Relaxed structures: P4/nmm SnO(001) on Pm-3m SrZrO3(100)

5 cells of SnO(001) on 4 of SrZrO3(100), with [2-10] along [010]; the film is strained by −2.5% and −2.5% in the plane and +2.1% along its normal. The learned potential PET-MAD placed the film on the substrate, for up to three pairs of terminations. DFT then relaxed up to 6 Å on each side of the interface, with the rest of the substrate held and the rest of the film rigid, and the same atoms of each slab alone.

The interface (110 O, 50 Sn, 20 Sr and 20 Zr atoms), relaxed in r2SCAN+rVV10:
200
Lattice="8.2797 0 0 0 8.2797 0 0 0 57.6" pbc="T T F"
O 2.052 2.053 6.854
O 6.191 2.053 6.854
O 2.052 6.193 6.854
O 6.191 6.193 6.854
Sr 0.012 0.011 7.164
Sr 4.152 0.011 7.164
Sr 0.012 4.151 7.164
Sr 4.152 4.151 7.164
Zr 2.069 2.069 8.879
O 4.137 2.063 8.936
Zr 6.209 2.069 8.879
O 8.277 2.063 8.936
O 2.067 4.137 8.935
O 6.207 4.137 8.935
Zr 2.069 6.209 8.879
O 4.137 6.203 8.936
Zr 6.209 6.209 8.879
O 8.277 6.203 8.936
O 2.067 8.277 8.935
O 6.207 8.277 8.935
O 2.069 2.069 11.011
O 6.209 2.069 11.011
O 2.069 6.209 11.011
O 6.209 6.209 11.011
Sr 0 4.137 11.071
Sr 4.14 4.137 11.071
Sr 0 8.277 11.071
Sr 4.14 8.277 11.071
O 2.07 0 13.066
O 6.21 0 13.066
O 0 2.07 13.066
Zr 2.07 2.07 13.066
O 4.14 2.07 13.066
Zr 6.21 2.07 13.066
O 2.07 4.14 13.066
O 6.21 4.14 13.066
O 0 6.21 13.066
Zr 2.07 6.21 13.066
O 4.14 6.21 13.066
Zr 6.21 6.21 13.066
Sr 0 0 15.136
Sr 4.14 0 15.136
O 2.07 2.07 15.136
O 6.21 2.07 15.136
Sr 0 4.14 15.136
Sr 4.14 4.14 15.136
O 2.07 6.21 15.136
O 6.21 6.21 15.136
O 2.07 0 17.206
O 6.21 0 17.206
O 0 2.07 17.206
Zr 2.07 2.07 17.206
O 4.14 2.07 17.206
Zr 6.21 2.07 17.206
O 2.07 4.14 17.206
O 6.21 4.14 17.206
O 0 6.21 17.206
Zr 2.07 6.21 17.206
O 4.14 6.21 17.206
Zr 6.21 6.21 17.206
Sr 0 0 19.276
Sr 4.14 0 19.276
O 2.07 2.07 19.276
O 6.21 2.07 19.276
Sr 0 4.14 19.276
Sr 4.14 4.14 19.276
O 2.07 6.21 19.276
O 6.21 6.21 19.276
O 1.613 0.008 21.244
O 4.144 1.632 21.223
O 4.136 6.646 21.241
O 6.67 8.274 21.233
Zr 2.082 2.059 21.324
Zr 6.2 2.05 21.325
Zr 2.075 6.224 21.323
Zr 6.199 6.22 21.324
O 0.003 2.479 21.425
O 2.479 4.146 21.42
O 5.802 4.134 21.431
O 8.276 5.794 21.406
O 2.307 1.839 23.395
O 6.038 1.75 23.396
O 2.199 6.52 23.389
O 6.029 6.484 23.392
Sr 4.132 8.268 23.397
Sr 8.274 8.274 23.394
Sr 0.001 4.144 23.509
Sr 4.137 4.128 23.582
O 0.024 2.039 25.066
O 6.273 4.117 25.08
O 2.005 4.167 25.092
O 8.255 6.24 25.093
Zr 6.231 2.017 25.348
Zr 2.094 2.068 25.35
Zr 6.188 6.217 25.349
Zr 2.044 6.262 25.346
O 4.168 2.186 25.529
O 4.114 6.11 25.465
O 2.074 0.031 25.687
O 6.211 8.254 25.72
Sn 4.139 0.011 28.369
Sn 7.402 1.735 28.467
Sn 2.42 3.268 28.481
Sn 5.857 5.038 28.48
Sn 0.887 6.571 28.469
O 0.003 0.013 29.45
O 4.139 4.153 29.471
O 5.797 0.901 29.656
O 3.254 1.662 29.67
O 0.736 2.471 29.698
O 6.601 3.419 29.691
O 1.68 4.887 29.698
O 7.545 5.835 29.688
O 5.025 6.641 29.673
O 2.484 7.402 29.67
Sn 1.615 0.797 30.795
Sn 4.931 2.533 30.795
Sn 3.35 5.771 30.802
Sn 6.666 7.508 30.79
Sn -0.001 4.154 30.887
Sn 4.14 0.017 33.376
Sn 7.452 1.673 33.376
Sn 2.484 3.329 33.376
Sn 5.796 4.985 33.376
Sn 0.828 6.641 33.376
O 0 0.017 34.558
O 5.795 0.845 34.557
O 3.312 1.673 34.558
O 0.828 2.5 34.557
O 6.624 3.329 34.558
O 4.14 4.156 34.557
O 1.656 4.985 34.558
O 7.451 5.812 34.557
O 4.968 6.641 34.558
O 2.484 7.468 34.557
Sn 1.657 0.845 35.741
Sn 4.969 2.5 35.741
Sn 0.001 4.156 35.741
Sn 3.313 5.812 35.741
Sn 6.625 7.468 35.741
Sn 4.14 0.017 38.247
Sn 7.452 1.673 38.247
Sn 2.484 3.329 38.247
Sn 5.796 4.985 38.247
Sn 0.828 6.641 38.247
O 0 0.017 39.429
O 5.795 0.845 39.428
O 3.312 1.673 39.429
O 0.828 2.5 39.428
O 6.624 3.329 39.429
O 4.14 4.156 39.428
O 1.656 4.985 39.429
O 7.451 5.812 39.428
O 4.968 6.641 39.429
O 2.484 7.468 39.428
Sn 1.657 0.845 40.612
Sn 4.969 2.5 40.612
Sn 0.001 4.156 40.612
Sn 3.313 5.812 40.612
Sn 6.625 7.468 40.612
Sn 4.14 0.017 43.118
Sn 7.452 1.673 43.118
Sn 2.484 3.329 43.118
Sn 5.796 4.985 43.118
Sn 0.828 6.641 43.118
O 0 0.017 44.301
O 5.795 0.845 44.3
O 3.312 1.673 44.301
O 0.828 2.5 44.3
O 6.624 3.329 44.301
O 4.14 4.156 44.3
O 1.656 4.985 44.301
O 7.451 5.812 44.3
O 4.968 6.641 44.301
O 2.484 7.468 44.3
Sn 1.657 0.845 45.483
Sn 4.969 2.5 45.483
Sn 0.001 4.156 45.483
Sn 3.313 5.812 45.483
Sn 6.625 7.468 45.483
Sn 4.14 0.024 48.092
Sn 7.452 1.679 48.092
Sn 2.484 3.336 48.092
Sn 5.796 4.991 48.092
Sn 0.828 6.647 48.092
O -0.001 0.024 49.276
O 5.795 0.853 49.269
O 3.311 1.679 49.276
O 0.827 2.509 49.269
O 6.623 3.335 49.276
O 4.139 4.165 49.269
O 1.655 4.991 49.276
O 7.451 5.821 49.269
O 4.967 6.647 49.276
O 2.483 7.476 49.269
Sn 1.656 0.852 50.467
Sn 4.968 2.508 50.467
Sn 0 4.164 50.467
Sn 3.312 5.819 50.467
Sn 6.624 7.475 50.467

The strained slab of P4/nmm SnO(001) alone (50 O and 50 Sn atoms), relaxed in r2SCAN+rVV10:
100
Lattice="8.2797 0 0 0 8.2797 0 0 0 35.84" pbc="T T F"
Sn 4.142 0.025 6.917
Sn 7.454 1.681 6.917
Sn 2.486 3.337 6.917
Sn 5.798 4.993 6.917
Sn 0.83 6.649 6.917
O 0.002 0.025 8.104
O 5.798 0.853 8.104
O 3.314 1.681 8.104
O 0.83 2.509 8.104
O 6.626 3.337 8.104
O 4.142 4.165 8.104
O 1.658 4.993 8.104
O 7.454 5.821 8.104
O 4.97 6.649 8.104
O 2.486 7.477 8.104
Sn 1.658 0.853 9.287
Sn 4.97 2.509 9.287
Sn 0.002 4.165 9.287
Sn 3.314 5.821 9.287
Sn 6.626 7.477 9.287
Sn 4.144 0.021 11.867
Sn 7.455 1.677 11.867
Sn 2.488 3.333 11.867
Sn 5.799 4.989 11.867
Sn 0.832 6.645 11.867
O 0.004 0.021 13.05
O 5.799 0.849 13.049
O 3.315 1.677 13.05
O 0.831 2.504 13.049
O 6.627 3.333 13.05
O 4.143 4.16 13.049
O 1.659 4.989 13.05
O 7.455 5.816 13.049
O 4.971 6.645 13.05
O 2.487 7.472 13.049
Sn 1.661 0.849 14.232
Sn 4.973 2.504 14.232
Sn 0.005 4.16 14.232
Sn 3.317 5.816 14.232
Sn 6.629 7.472 14.232
Sn 4.144 0.021 16.738
Sn 7.455 1.677 16.738
Sn 2.488 3.333 16.738
Sn 5.799 4.989 16.738
Sn 0.832 6.645 16.738
O 0.004 0.021 17.921
O 5.799 0.849 17.92
O 3.315 1.677 17.921
O 0.831 2.504 17.92
O 6.627 3.333 17.921
O 4.143 4.16 17.92
O 1.659 4.989 17.921
O 7.455 5.816 17.92
O 4.971 6.645 17.921
O 2.487 7.472 17.92
Sn 1.661 0.849 19.103
Sn 4.973 2.504 19.103
Sn 0.005 4.16 19.103
Sn 3.317 5.816 19.103
Sn 6.629 7.472 19.103
Sn 4.144 0.021 21.609
Sn 7.455 1.677 21.609
Sn 2.488 3.333 21.609
Sn 5.799 4.989 21.609
Sn 0.832 6.645 21.609
O 0.004 0.021 22.792
O 5.799 0.849 22.791
O 3.315 1.677 22.792
O 0.831 2.504 22.791
O 6.627 3.333 22.792
O 4.143 4.16 22.791
O 1.659 4.989 22.792
O 7.455 5.816 22.791
O 4.971 6.645 22.792
O 2.487 7.472 22.791
Sn 1.661 0.849 23.975
Sn 4.973 2.504 23.975
Sn 0.005 4.16 23.975
Sn 3.317 5.816 23.975
Sn 6.629 7.472 23.975
Sn 4.143 0.028 26.584
Sn 7.455 1.683 26.584
Sn 2.487 3.34 26.584
Sn 5.799 4.995 26.584
Sn 0.831 6.651 26.584
O 0.003 0.028 27.767
O 5.798 0.857 27.76
O 3.315 1.683 27.767
O 0.831 2.513 27.76
O 6.627 3.339 27.767
O 4.143 4.168 27.76
O 1.659 4.995 27.767
O 7.454 5.824 27.76
O 4.971 6.651 27.767
O 2.487 7.48 27.76
Sn 1.659 0.856 28.958
Sn 4.971 2.512 28.958
Sn 0.003 4.168 28.958
Sn 3.315 5.823 28.958
Sn 6.627 7.479 28.958

The interface (110 O, 50 Sn, 20 Sr and 20 Zr atoms), relaxed in r2SCAN+rVV10:
200
Lattice="8.2797 0 0 0 8.2797 0 0 0 57.6" pbc="T T F"
Zr 2.068 2.065 6.838
Zr 6.207 2.065 6.838
Zr 2.068 6.205 6.838
Zr 6.207 6.205 6.838
O 0.002 2.064 6.851
O 4.141 2.064 6.851
O 2.075 4.136 6.851
O 6.215 4.136 6.851
O 0.002 6.204 6.851
O 4.141 6.204 6.851
O 2.075 8.276 6.851
O 6.215 8.276 6.851
Sr 4.132 4.134 8.672
Sr 8.272 4.134 8.672
Sr 4.132 8.274 8.672
Sr 8.272 8.274 8.672
O 2.075 2.068 8.791
O 6.215 2.068 8.791
O 2.075 6.208 8.791
O 6.215 6.208 8.791
O 0.004 2.07 10.878
Zr 2.071 2.069 10.883
O 4.144 2.07 10.878
Zr 6.21 2.069 10.883
O 2.084 4.139 10.88
O 6.224 4.139 10.88
O 0.004 6.21 10.878
Zr 2.071 6.209 10.883
O 4.144 6.21 10.878
Zr 6.21 6.209 10.883
O 2.084 8.279 10.88
O 6.224 8.279 10.88
Sr 0 0 12.929
Sr 4.14 0 12.929
O 2.07 2.07 12.929
O 6.21 2.07 12.929
Sr 0 4.14 12.929
Sr 4.14 4.14 12.929
O 2.07 6.21 12.929
O 6.21 6.21 12.929
O 2.07 0 14.999
O 6.21 0 14.999
O 0 2.07 14.999
Zr 2.07 2.07 14.999
O 4.14 2.07 14.999
Zr 6.21 2.07 14.999
O 2.07 4.14 14.999
O 6.21 4.14 14.999
O 0 6.21 14.999
Zr 2.07 6.21 14.999
O 4.14 6.21 14.999
Zr 6.21 6.21 14.999
Sr 0 0 17.069
Sr 4.14 0 17.069
O 2.07 2.07 17.069
O 6.21 2.07 17.069
Sr 0 4.14 17.069
Sr 4.14 4.14 17.069
O 2.07 6.21 17.069
O 6.21 6.21 17.069
O 2.07 0 19.139
O 6.21 0 19.139
O 0 2.07 19.139
Zr 2.07 2.07 19.139
O 4.14 2.07 19.139
Zr 6.21 2.07 19.139
O 2.07 4.14 19.139
O 6.21 4.14 19.139
O 0 6.21 19.139
Zr 2.07 6.21 19.139
O 4.14 6.21 19.139
Zr 6.21 6.21 19.139
Sr 4.219 0.002 21.146
Sr 8.256 0.08 21.141
Sr 0.083 4.101 21.135
Sr 4.103 4.213 21.133
O 6.343 1.902 21.214
O 1.903 2.17 21.216
O 2.149 6.012 21.209
O 6.02 6.35 21.205
O 4.146 2.507 23.038
O 6.655 4.153 23.044
O 8.258 6.652 23.068
O 2.508 8.261 23.06
Zr 2.052 2.015 23.308
Zr 6.178 2.06 23.299
Zr 2.012 6.18 23.286
Zr 6.17 6.176 23.273
O 5.782 0.007 23.444
O -0.001 1.628 23.447
O 1.643 4.117 23.446
O 4.113 5.791 23.416
Sr 4.068 3.918 25.081
Sr 8.041 4.129 25.119
Sr 8.169 8.034 25.115
Sr 3.906 8.15 25.114
O 2.488 1.897 25.302
O 6.107 2.493 25.299
O 6.494 6.101 25.294
O 1.878 6.526 25.3
Sn 6.101 1.043 28.489
Sn 1.133 2.796 28.489
Sn 4.448 4.426 28.507
Sn 7.805 6.047 28.514
Sn 2.855 7.714 28.519
O 1.981 1.135 29.623
O 5.258 2.732 29.613
O 6.113 5.204 29.649
O 7.747 1.912 29.66
O 2.788 3.607 29.675
O 3.664 6.055 29.715
O 1.212 6.909 29.69
O 6.977 7.671 29.728
O 4.482 0.25 29.777
O 0.313 4.419 29.774
Sn 0.343 0.279 30.849
Sn 3.625 1.939 30.85
Sn 6.917 3.555 30.852
Sn 1.993 5.245 30.897
Sn 5.317 6.862 30.901
Sn 6.122 1.092 33.407
Sn 1.154 2.748 33.407
Sn 4.466 4.404 33.407
Sn 7.777 6.06 33.407
Sn 2.81 7.716 33.407
O 4.465 0.263 34.589
O 1.982 1.092 34.59
O 7.777 1.919 34.589
O 5.293 2.748 34.59
O 2.809 3.575 34.589
O 0.326 4.404 34.59
O 6.121 5.231 34.589
O 3.637 6.06 34.59
O 1.153 6.887 34.589
O 6.949 7.716 34.59
Sn 0.327 0.263 35.772
Sn 3.639 1.919 35.772
Sn 6.951 3.575 35.772
Sn 1.983 5.231 35.772
Sn 5.295 6.887 35.772
Sn 6.122 1.092 38.278
Sn 1.154 2.748 38.278
Sn 4.466 4.404 38.278
Sn 7.777 6.06 38.278
Sn 2.81 7.716 38.278
O 4.465 0.263 39.46
O 1.982 1.092 39.461
O 7.777 1.919 39.46
O 5.293 2.748 39.461
O 2.809 3.575 39.46
O 0.326 4.404 39.461
O 6.121 5.231 39.46
O 3.637 6.06 39.461
O 1.153 6.887 39.46
O 6.949 7.716 39.461
Sn 0.327 0.263 40.643
Sn 3.639 1.919 40.643
Sn 6.951 3.575 40.643
Sn 1.983 5.231 40.643
Sn 5.295 6.887 40.643
Sn 6.122 1.092 43.15
Sn 1.154 2.748 43.15
Sn 4.466 4.404 43.15
Sn 7.777 6.06 43.15
Sn 2.81 7.716 43.15
O 4.465 0.263 44.331
O 1.982 1.092 44.332
O 7.777 1.919 44.331
O 5.293 2.748 44.332
O 2.809 3.575 44.331
O 0.326 4.404 44.332
O 6.121 5.231 44.331
O 3.637 6.06 44.332
O 1.153 6.887 44.331
O 6.949 7.716 44.332
Sn 0.327 0.263 45.515
Sn 3.639 1.919 45.515
Sn 6.951 3.575 45.515
Sn 1.983 5.231 45.515
Sn 5.295 6.887 45.515
Sn 6.121 1.098 48.124
Sn 1.154 2.754 48.124
Sn 4.465 4.41 48.124
Sn 7.777 6.066 48.124
Sn 2.809 7.722 48.124
O 4.465 0.272 49.3
O 1.981 1.098 49.307
O 7.776 1.927 49.3
O 5.293 2.754 49.307
O 2.809 3.583 49.3
O 0.325 4.41 49.307
O 6.12 5.239 49.3
O 3.637 6.066 49.307
O 1.153 6.895 49.3
O 6.949 7.722 49.307
Sn 0.325 0.271 50.498
Sn 3.637 1.927 50.498
Sn 6.949 3.582 50.498
Sn 1.981 5.238 50.498
Sn 5.293 6.894 50.498
